Relaxed structures: Nb2NAsO

Hydrostatic pressure was applied to Nb2NAsO. The atoms and the lattice relaxed at each pressure.

Nb2NAsO (P2/m), unstable to distortion according to a learned potential, relaxed in PBEsol (VASP):
{"group": "P2/m", "cell": {"a": 5.318, "b": 2.866, "c": 6.427, "beta": 113.12}, "sites": [["As", "1a", 0, 0, 0], ["N", "1c", 0, 0, 0.5], ["Nb", "2n", 0.1773, 0.5, 0.3755], ["O", "1g", 0.5, 0, 0.5]]}

Nb2NAsO (P2/m), at 2 GPa, relaxed in PBEsol (VASP):
{"group": "P2/m", "cell": {"a": 5.271, "b": 2.862, "c": 6.396, "beta": 113.12}, "sites": [["As", "1a", 0, 0, 0], ["N", "1c", 0, 0, 0.5], ["Nb", "2n", 0.1772, 0.5, 0.3745], ["O", "1g", 0.5, 0, 0.5]]}

Nb2NAsO (P2/m), at 4 GPa, relaxed in PBEsol (VASP):
{"group": "P2/m", "cell": {"a": 5.226, "b": 2.858, "c": 6.367, "beta": 113.11}, "sites": [["As", "1a", 0, 0, 0], ["N", "1c", 0, 0, 0.5], ["Nb", "2n", 0.177, 0.5, 0.3735], ["O", "1g", 0.5, 0, 0.5]]}

Nb2NAsO (P2/m), at 6 GPa, relaxed in PBEsol (VASP):
{"group": "P2/m", "cell": {"a": 5.183, "b": 2.854, "c": 6.34, "beta": 113.11}, "sites": [["As", "1a", 0, 0, 0], ["N", "1c", 0, 0, 0.5], ["Nb", "2n", 0.1768, 0.5, 0.3726], ["O", "1g", 0.5, 0, 0.5]]}
